Relaxed structures from a DFT study of Mo on Rh's site at the 1/2⟨110⟩ 60° dislocation in Rh (Fm-3m)

They can include metastable forms and reference structures, such as a clean host or a free molecule. Learned potentials proposed many of the starting structures, and made any amorphous part.

The defect in the dipole's cell (MoRh629), relaxed in PBEsol with the first 420 atoms held:
630
Lattice="40.6923 0 -0.6684 1.2043 26.2167 0.6924 0 0 8.0214" pbc="T T T"
Rh 19.523 1.009 -0.283
Rh 39.639 9.877 -0.299
Rh 29.058 0.848 -0.168
Rh 24.29 0.858 -0.246
Rh 25.884 3.016 -0.175
Rh 21.156 3.115 -0.21
Rh 22.783 5.244 -0.15
Rh 38.204 7.618 -0.202
Rh 35.098 9.699 -0.171
Rh 36.579 11.949 -0.233
Rh 33.828 0.95 -0.06
Rh 30.61 3.037 -0.112
Rh 35.337 3.162 -0.056
Rh 27.461 5.187 -0.125
Rh 32.133 5.243 -0.098
Rh 36.815 5.379 -0.078
Rh 33.62 7.463 -0.122
Rh 38.6 1.124 0.007
Rh 40.088 3.338 0.003
Rh 2.021 7.829 0.24
Rh 33.509 24.956 0.602
Rh 0.868 5.543 0.703
Rh 35.343 20.712 0.672
Rh 36.815 22.917 0.705
Rh 38.303 25.131 0.701
Rh 2.701 1.299 0.774
Rh 40.088 20.876 0.786
Rh 41.566 23.092 0.764
Rh 7.524 1.367 0.937
Rh 4.237 3.482 0.891
Rh 40.325 14.306 0.942
Rh 38.699 18.637 0.91
Rh 17.13 1.117 1.041
Rh 12.33 1.321 1.006
Rh 9.119 3.534 1.036
Rh 40.47 7.722 1.049
Rh 38.845 12.043 1.031
Rh 37.264 16.377 1.008
Rh 26.672 0.838 1.121
Rh 21.91 0.917 1.071
Rh 23.523 3.05 1.142
Rh 18.78 3.206 1.115
Rh 13.991 3.427 1.091
Rh 5.761 5.64 1.101
Rh 37.373 9.78 1.11
Rh 35.793 14.118 1.095
Rh 31.446 0.884 1.229
Rh 28.246 3.013 1.191
Rh 25.124 5.201 1.198
Rh 29.797 5.202 1.227
Rh 20.435 5.313 1.179
Rh 34.471 5.305 1.249
Rh 15.682 5.508 1.171
Rh 10.679 5.668 1.161
Rh 31.317 7.41 1.23
Rh 35.918 7.533 1.186
Rh 13.092 7.872 1.235
Rh 32.817 9.634 1.207
Rh 34.31 11.87 1.167
Rh 36.211 1.033 1.312
Rh 32.972 3.09 1.255
Rh 37.709 3.246 1.306
Rh 39.172 5.462 1.281
Rh 8.712 7.89 1.279
Rh 14.644 9.988 1.295
Rh 10.167 10.113 1.344
Rh 4.257 7.856 1.431
Rh 5.706 10.07 1.444
Rh 7.198 12.293 1.428
Rh 11.697 12.292 1.371
Rh 13.247 14.443 1.402
Rh 8.709 14.504 1.432
Rh 2.382 25.305 1.436
Rh 2.685 12.212 1.54
Rh 4.172 14.444 1.496
Rh 1.112 16.556 1.548
Rh 5.676 16.668 1.478
Rh 10.244 16.691 1.451
Rh 2.59 18.792 1.498
Rh 7.199 18.879 1.478
Rh 11.812 18.861 1.483
Rh 4.077 21.012 1.474
Rh 13.427 21.012 1.526
Rh 8.749 21.069 1.501
Rh 5.6 23.218 1.488
Rh 7.151 25.407 1.544
Rh 1.209 9.975 1.613
Rh 15.054 23.141 1.586
Rh 10.326 23.24 1.551
Rh 11.919 25.398 1.622
Rh 16.687 25.248 1.658
Rh 31.1 24.913 1.846
Rh 34.413 22.821 1.972
Rh 35.906 25.035 1.999
Rh 0.304 1.219 2.051
Rh 1.797 3.434 2.077
Rh 37.731 20.793 2.1
Rh 39.194 23.009 2.075
Rh 40.692 25.222 2.07
Rh 5.11 1.342 2.204
Rh 40.986 18.722 2.196
Rh 9.931 1.367 2.315
Rh 6.673 3.512 2.323
Rh 3.327 5.594 2.303
Rh 41.111 12.137 2.288
Rh 39.531 16.474 2.272
Rh 36.434 18.532 2.334
Rh 24.29 0.858 2.428
Rh 19.523 1.009 2.391
Rh 14.732 1.227 2.363
Rh 16.392 3.313 2.441
Rh 11.568 3.517 2.406
Rh 39.639 9.877 2.374
Rh 36.579 11.949 2.441
Rh 38.059 14.212 2.351
Rh 35.003 16.28 2.438
Rh 29.058 0.848 2.506
Rh 25.884 3.016 2.499
Rh 21.156 3.115 2.464
Rh 22.783 5.244 2.524
Rh 27.461 5.187 2.549
Rh 18.073 5.403 2.511
Rh 13.223 5.612 2.504
Rh 8.193 5.663 2.482
Rh 38.204 7.618 2.472
Rh 35.098 9.699 2.502
Rh 33.828 0.95 2.613
Rh 30.61 3.037 2.562
Rh 35.337 3.162 2.617
Rh 32.133 5.243 2.576
Rh 36.815 5.379 2.596
Rh 33.62 7.463 2.552
Rh 15.296 7.746 2.563
Rh 10.905 7.923 2.589
Rh 38.6 1.124 2.681
Rh 40.088 3.338 2.677
Rh 6.492 7.859 2.666
Rh 7.936 10.096 2.723
Rh 12.404 10.082 2.652
Rh 9.446 12.31 2.731
Rh 4.946 12.263 2.812
Rh 6.442 14.485 2.795
Rh 10.978 14.492 2.751
Rh 3.393 16.621 2.843
Rh 7.96 16.694 2.798
Rh 12.528 16.655 2.783
Rh 4.893 18.845 2.82
Rh 9.506 18.885 2.816
Rh 1.739 20.95 2.801
Rh 6.413 21.054 2.822
Rh 3.238 23.165 2.794
Rh 4.764 25.371 2.82
Rh 2.021 7.829 2.913
Rh 3.464 10.04 2.855
Rh 1.901 14.385 2.884
Rh 11.086 21.055 2.852
Rh 7.963 23.243 2.859
Rh 12.687 23.206 2.908
Rh 9.538 25.418 2.928
Rh 14.3 25.339 2.979
Rh 35.343 20.712 3.346
Rh 33.509 24.956 3.276
Rh 2.701 1.299 3.447
Rh 0.868 5.543 3.376
Rh 36.815 22.917 3.379
Rh 41.566 23.092 3.438
Rh 38.303 25.131 3.375
Rh 40.088 20.876 3.459
Rh 7.524 1.367 3.611
Rh 4.237 3.482 3.565
Rh 40.325 14.306 3.616
Rh 38.699 18.637 3.584
Rh 21.91 0.917 3.744
Rh 17.13 1.117 3.714
Rh 12.33 1.321 3.679
Rh 9.119 3.534 3.71
Rh 40.47 7.722 3.722
Rh 38.845 12.043 3.705
Rh 37.264 16.377 3.682
Rh 26.672 0.838 3.795
Rh 23.523 3.05 3.816
Rh 18.78 3.206 3.788
Rh 13.991 3.427 3.765
Rh 15.682 5.508 3.845
Rh 5.761 5.64 3.775
Rh 10.679 5.668 3.835
Rh 37.373 9.78 3.784
Rh 34.31 11.87 3.84
Rh 35.793 14.118 3.769
Rh 31.446 0.884 3.903
Rh 28.247 3.013 3.864
Rh 32.972 3.09 3.929
Rh 25.124 5.201 3.871
Rh 29.797 5.202 3.901
Rh 20.435 5.313 3.852
Rh 34.471 5.305 3.923
Rh 31.317 7.41 3.904
Rh 35.918 7.533 3.86
Rh 13.092 7.872 3.909
Rh 32.817 9.634 3.881
Rh 36.211 1.033 3.985
Rh 37.709 3.246 3.98
Rh 39.172 5.462 3.955
Rh 8.712 7.89 3.953
Rh 14.644 9.988 3.969
Rh 10.167 10.113 4.018
Rh 11.697 12.292 4.044
Rh 4.257 7.856 4.105
Rh 5.706 10.07 4.117
Rh 7.198 12.293 4.102
Rh 13.247 14.443 4.076
Rh 8.709 14.504 4.106
Rh 10.244 16.691 4.125
Rh 4.077 21.012 4.148
Rh 2.382 25.305 4.11
Rh 2.685 12.212 4.213
Rh 4.172 14.444 4.17
Rh 1.112 16.556 4.222
Rh 5.676 16.668 4.152
Rh 2.59 18.792 4.172
Rh 7.199 18.879 4.152
Rh 11.812 18.861 4.156
Rh 13.427 21.012 4.2
Rh 8.749 21.069 4.175
Rh 5.6 23.218 4.161
Rh 10.326 23.24 4.225
Rh 7.151 25.407 4.217
Rh 1.209 9.975 4.286
Rh 15.054 23.141 4.26
Rh 16.687 25.248 4.332
Rh 11.919 25.398 4.295
Rh 31.1 24.913 4.519
Rh 34.413 22.821 4.646
Rh 0.304 1.219 4.725
Rh 39.194 23.009 4.749
Rh 35.906 25.035 4.672
Rh 40.692 25.222 4.744
Rh 1.797 3.434 4.751
Rh 37.731 20.793 4.774
Rh 5.11 1.342 4.877
Rh 39.531 16.474 4.946
Rh 40.986 18.722 4.87
Rh 14.732 1.227 5.036
Rh 9.931 1.367 4.989
Rh 6.672 3.512 4.996
Rh 3.327 5.594 4.977
Rh 39.639 9.877 5.048
Rh 41.111 12.137 4.962
Rh 38.059 14.212 5.025
Rh 36.434 18.532 5.008
Rh 24.29 0.858 5.102
Rh 19.523 1.009 5.065
Rh 21.156 3.115 5.138
Rh 16.392 3.313 5.115
Rh 11.568 3.517 5.079
Rh 38.204 7.618 5.146
Rh 36.579 11.949 5.114
Rh 35.003 16.28 5.112
Rh 29.058 0.848 5.18
Rh 25.884 3.016 5.173
Rh 30.61 3.037 5.236
Rh 22.783 5.244 5.198
Rh 27.461 5.187 5.223
Rh 32.133 5.243 5.25
Rh 18.073 5.403 5.184
Rh 13.223 5.612 5.177
Rh 8.193 5.663 5.156
Rh 33.62 7.463 5.226
Rh 15.296 7.746 5.237
Rh 35.098 9.699 5.176
Rh 33.828 0.95 5.287
Rh 35.337 3.162 5.291
Rh 40.088 3.338 5.35
Rh 36.815 5.379 5.27
Rh 6.492 7.859 5.34
Rh 10.905 7.923 5.263
Rh 12.404 10.082 5.325
Rh 38.6 1.124 5.354
Rh 7.936 10.096 5.397
Rh 9.446 12.31 5.404
Rh 10.978 14.492 5.425
Rh 3.464 10.04 5.529
Rh 4.946 12.263 5.486
Rh 6.442 14.485 5.469
Rh 3.393 16.621 5.517
Rh 7.96 16.694 5.472
Rh 12.528 16.655 5.456
Rh 4.893 18.845 5.494
Rh 9.506 18.885 5.49
Rh 1.739 20.95 5.475
Rh 6.413 21.054 5.496
Rh 11.086 21.055 5.526
Rh 3.238 23.165 5.468
Rh 7.963 23.243 5.533
Rh 4.764 25.371 5.494
Rh 2.021 7.829 5.587
Rh 1.901 14.385 5.557
Rh 12.687 23.206 5.582
Rh 9.538 25.418 5.602
Rh 14.3 25.339 5.653
Rh 33.509 24.956 5.95
Rh 0.868 5.543 6.05
Rh 35.343 20.712 6.02
Rh 38.303 25.131 6.049
Rh 2.701 1.299 6.121
Rh 40.088 20.876 6.133
Rh 36.815 22.917 6.052
Rh 41.566 23.092 6.112
Rh 4.237 3.482 6.239
Rh 7.524 1.367 6.284
Rh 40.325 14.306 6.29
Rh 38.699 18.637 6.258
Rh 21.91 0.917 6.418
Rh 17.13 1.117 6.388
Rh 12.33 1.321 6.353
Rh 13.991 3.427 6.438
Rh 9.119 3.534 6.383
Rh 5.761 5.64 6.449
Rh 40.47 7.722 6.396
Rh 38.845 12.043 6.378
Rh 35.793 14.118 6.442
Rh 37.264 16.377 6.356
Rh 26.672 0.838 6.469
Rh 23.523 3.05 6.489
Rh 28.247 3.013 6.538
Rh 18.78 3.206 6.462
Rh 25.124 5.201 6.545
Rh 20.435 5.313 6.526
Rh 15.682 5.508 6.518
Rh 10.679 5.668 6.509
Rh 35.918 7.533 6.533
Rh 37.373 9.78 6.457
Rh 34.31 11.87 6.514
Rh 31.446 0.884 6.576
Rh 32.972 3.09 6.603
Rh 29.797 5.202 6.575
Rh 34.471 5.305 6.596
Rh 39.172 5.462 6.629
Rh 31.317 7.41 6.577
Rh 8.712 7.89 6.627
Rh 13.092 7.872 6.583
Rh 32.817 9.634 6.554
Rh 14.644 9.988 6.643
Rh 36.211 1.033 6.659
Rh 37.709 3.246 6.654
Rh 10.167 10.113 6.691
Rh 11.697 12.292 6.718
Rh 4.257 7.856 6.778
Rh 5.706 10.071 6.791
Rh 7.198 12.293 6.775
Rh 4.172 14.444 6.843
Rh 13.247 14.443 6.75
Rh 8.709 14.504 6.78
Rh 5.676 16.668 6.826
Rh 10.244 16.691 6.799
Rh 2.59 18.792 6.846
Rh 7.199 18.879 6.826
Rh 11.812 18.861 6.83
Rh 4.077 21.012 6.821
Rh 8.749 21.069 6.848
Rh 5.6 23.218 6.835
Rh 2.382 25.305 6.784
Rh 2.685 12.212 6.887
Rh 1.112 16.556 6.895
Rh 13.427 21.012 6.874
Rh 15.054 23.141 6.934
Rh 10.326 23.24 6.898
Rh 7.151 25.407 6.891
Rh 1.209 9.975 6.96
Rh 16.687 25.248 7.006
Rh 11.919 25.398 6.969
Rh 31.1 24.913 7.193
Rh 34.413 22.821 7.319
Rh 35.906 25.035 7.346
Rh 0.304 1.219 7.398
Rh 1.797 3.434 7.424
Rh 37.731 20.793 7.447
Rh 39.194 23.009 7.422
Rh 40.692 25.222 7.417
Rh 40.986 18.722 7.544
Rh 5.11 1.342 7.551
Rh 41.111 12.137 7.635
Rh 39.531 16.474 7.62
Rh 14.732 1.227 7.71
Rh 9.931 1.367 7.662
Rh 6.672 3.512 7.67
Rh 3.327 5.594 7.651
Rh 38.059 14.212 7.698
Rh 36.434 18.532 7.681
Rh 16.392 3.313 7.788
Rh 11.568 3.517 7.753
Rh 8.193 5.663 7.829
Rh 35.003 16.28 7.785
Rh 18.073 5.403 7.858
Rh 13.223 5.612 7.851
Rh 15.296 7.746 7.911
Rh 10.905 7.924 7.936
Rh 6.492 7.859 8.014
Rh 12.404 10.082 7.999
Rh 7.936 10.096 8.07
Rh 9.446 12.31 8.078
Rh 6.442 14.485 8.143
Rh 10.978 14.492 8.1
Rh 7.96 16.694 8.146
Rh 12.528 16.655 8.131
Rh 1.739 20.95 8.149
Rh 3.238 23.165 8.142
Rh 3.464 10.04 8.202
Rh 4.946 12.263 8.16
Rh 1.901 14.385 8.232
Rh 3.393 16.621 8.191
Rh 4.893 18.845 8.168
Rh 9.506 18.885 8.164
Rh 6.413 21.054 8.171
Rh 11.086 21.055 8.2
Rh 7.963 23.243 8.207
Rh 4.764 25.371 8.168
Rh 12.687 23.206 8.256
Rh 14.3 25.339 8.327
Rh 9.538 25.418 8.276
Rh 33.527 14.042 -0.162
Rh 24.398 7.395 -0.107
Rh 29.012 7.377 -0.102
Rh 19.806 7.523 -0.112
Rh 25.967 9.563 -0.076
Rh 30.535 9.586 -0.102
Rh 21.407 9.664 -0.065
Rh 27.5 11.753 -0.053
Rh 32.04 11.81 -0.119
Rh 22.966 11.817 -0.025
Rh 24.512 13.981 0.002
Rh 29.013 13.965 -0.046
Rh 26.045 16.14 0.032
Rh 23.111 18.374 0.132
Rh 27.509 18.36 0.103
Rh 25.529 20.588 0.215
Rh 30.449 20.616 0.274
Rh 27.093 22.721 0.339
Rh 22.22 22.83 0.285
Rh 23.881 24.937 0.37
Rh 28.687 24.889 0.438
Rh 31.972 22.773 0.482
Rh 34.192 18.426 1.138
Rh 22.097 7.446 1.227
Rh 26.704 7.372 1.235
Rh 17.535 7.623 1.224
Rh 31.268 13.99 1.239
Rh 32.747 16.215 1.199
Rh 23.683 9.599 1.268
Rh 28.252 9.561 1.252
Rh 19.14 9.757 1.276
Rh 25.238 11.749 1.307
Rh 29.77 11.769 1.255
Rh 20.702 11.896 1.32
Rh 16.196 12.116 1.341
Rh 26.763 13.946 1.329
Rh 28.292 16.16 1.34
Rh 22.262 14.033 1.365
Rh 17.762 14.251 1.384
Rh 23.81 16.171 1.374
Rh 19.308 16.389 1.442
Rh 14.805 16.589 1.444
Rh 29.726 18.399 1.388
Rh 25.302 18.336 1.464
Rh 20.91 18.505 1.49
Rh 16.402 18.732 1.489
Rh 18.14 20.853 1.539
Rh 28.014 20.59 1.569
Rh 23.003 20.663 1.559
Rh 24.649 22.749 1.645
Rh 19.819 22.941 1.609
Rh 32.882 20.661 1.742
Rh 29.536 22.743 1.725
Rh 26.282 24.891 1.734
Rh 21.479 25.028 1.688
Rh 33.528 14.041 2.512
Rh 24.398 7.393 2.567
Rh 29.013 7.376 2.572
Rh 19.806 7.524 2.561
Rh 25.968 9.56 2.599
Rh 30.535 9.586 2.572
Rh 21.407 9.666 2.609
Rh 16.886 9.867 2.619
Rh 22.967 11.816 2.65
Rh 27.505 11.75 2.62
Rh 32.039 11.81 2.555
Rh 29.016 13.957 2.626
Rh 30.513 16.183 2.608
Rh 31.959 18.401 2.622
Rh 18.446 12.001 2.667
Rh 13.948 12.222 2.691
Rh 24.514 13.967 2.688
Rh 20.013 14.142 2.711
Rh 15.508 14.358 2.73
Rh 26.042 16.143 2.714
Rh 21.571 16.267 2.754
Rh 17.066 16.498 2.776
Rh 23.114 18.383 2.811
Rh 27.501 18.358 2.772
Rh 18.671 18.634 2.827
Rh 14.113 18.809 2.824
Rh 25.527 20.594 2.888
Rh 30.449 20.616 2.947
Rh 20.538 20.747 2.88
Rh 15.776 20.943 2.872
Rh 17.431 23.05 2.936
Rh 27.092 22.723 3.013
Rh 22.224 22.831 2.959
Rh 23.881 24.938 3.044
Rh 19.08 25.139 3.01
Rh 28.687 24.889 3.112
Rh 31.972 22.773 3.156
Rh 34.192 18.426 3.812
Rh 22.097 7.446 3.901
Rh 26.704 7.372 3.907
Rh 17.535 7.624 3.897
Rh 23.683 9.599 3.942
Rh 28.252 9.561 3.927
Rh 19.14 9.757 3.949
Rh 29.77 11.769 3.931
Rh 31.267 13.99 3.915
Rh 32.747 16.215 3.869
Rh 25.239 11.749 3.966
Rh 20.702 11.897 3.997
Rh 16.196 12.115 4.015
Rh 26.764 13.947 3.996
Rh 22.262 14.035 4.035
Rh 28.292 16.159 3.992
Rh 17.762 14.25 4.058
Rh 23.805 16.181 4.103
Rh 19.309 16.387 4.096
Rh 14.805 16.588 4.115
Rh 25.303 18.339 4.135
Rh 29.724 18.399 4.059
Rh 20.911 18.503 4.155
Rh 16.402 18.732 4.164
Rh 28.013 20.592 4.241
Rh 22.999 20.662 4.212
Rh 18.14 20.853 4.214
Rh 24.647 22.75 4.319
Rh 19.82 22.941 4.283
Rh 32.882 20.661 4.416
Rh 29.536 22.743 4.4
Rh 26.281 24.89 4.409
Rh 21.479 25.028 4.36
Rh 24.398 7.395 5.242
Rh 29.011 7.377 5.246
Rh 19.806 7.523 5.234
Rh 30.535 9.586 5.246
Rh 32.04 11.81 5.229
Rh 33.527 14.042 5.186
Rh 25.967 9.563 5.275
Rh 21.407 9.665 5.281
Rh 16.885 9.867 5.293
Rh 22.967 11.819 5.324
Rh 27.5 11.753 5.294
Rh 18.444 12 5.34
Rh 29.013 13.965 5.299
Rh 30.51 16.185 5.284
Rh 31.957 18.401 5.296
Rh 13.948 12.222 5.365
Rh 24.511 13.982 5.368
Rh 20.011 14.135 5.386
Rh 15.509 14.358 5.404
Rh 26.039 16.147 5.396
Rh 21.569 16.265 5.438
Rh 27.509 18.363 5.442
Rh 17.068 16.498 5.452
Rh 23.11 18.378 5.498
Rh 18.674 18.628 5.499
Rh 14.113 18.808 5.498
Rh 15.776 20.943 5.545
Rh 25.523 20.591 5.56
Rh 30.448 20.615 5.621
Rh 20.536 20.744 5.552
Rh 22.221 22.83 5.636
Rh 17.431 23.05 5.609
Rh 27.092 22.721 5.688
Rh 23.881 24.937 5.719
Rh 19.081 25.139 5.683
Rh 31.972 22.773 5.83
Rh 28.687 24.889 5.786
Rh 32.749 16.215 6.544
Rh 34.191 18.426 6.486
Rh 22.097 7.448 6.574
Rh 26.705 7.37 6.582
Rh 17.537 7.626 6.571
Rh 23.684 9.605 6.616
Rh 28.252 9.561 6.6
Rh 19.139 9.755 6.623
Rh 25.234 11.766 6.648
Rh 29.769 11.771 6.604
Rh 31.267 13.991 6.587
Rh 20.692 11.877 6.668
Rh 16.197 12.116 6.689
Rh 26.769 13.944 6.671
Rh 22.263 14.044 6.711
Rh 17.764 14.252 6.732
Rh 28.281 16.16 6.677
Rh 29.723 18.396 6.734
Mo 23.815 16.194 6.751
Rh 19.321 16.384 6.78
Rh 14.804 16.589 6.79
Rh 25.325 18.33 6.81
Rh 20.909 18.509 6.835
Rh 16.403 18.732 6.837
Rh 23.001 20.644 6.897
Rh 28.014 20.591 6.915
Rh 18.14 20.852 6.887
Rh 24.644 22.74 6.992
Rh 19.82 22.941 6.957
Rh 21.479 25.029 7.035
Rh 32.882 20.661 7.09
Rh 29.537 22.743 7.073
Rh 26.281 24.889 7.082
Rh 16.886 9.867 7.967
Rh 18.444 12 8.015
Rh 13.948 12.222 8.039
Rh 30.511 16.184 7.954
Rh 31.957 18.401 7.969
Rh 20.01 14.135 8.059
Rh 15.509 14.358 8.078
Rh 21.573 16.261 8.092
Rh 17.068 16.497 8.122
Rh 18.673 18.628 8.175
Rh 14.113 18.808 8.171
Rh 20.537 20.744 8.227
Rh 15.776 20.943 8.219
Rh 17.431 23.05 8.283
Rh 19.081 25.139 8.357
